Relaxed crystal structures

Sc3Sb2As (Immm), relaxed in r2SCAN:
{"group": "Immm", "cell": {"a": 4.035, "b": 5.77, "c": 12.247}, "sites": [["Sc", "2a", 0, 0, 0], ["Sc", "4i", 0, 0, 0.3464], ["Sb", "4j", 0.5, 0, 0.1706], ["As", "2d", 0.5, 0, 0.5]]}
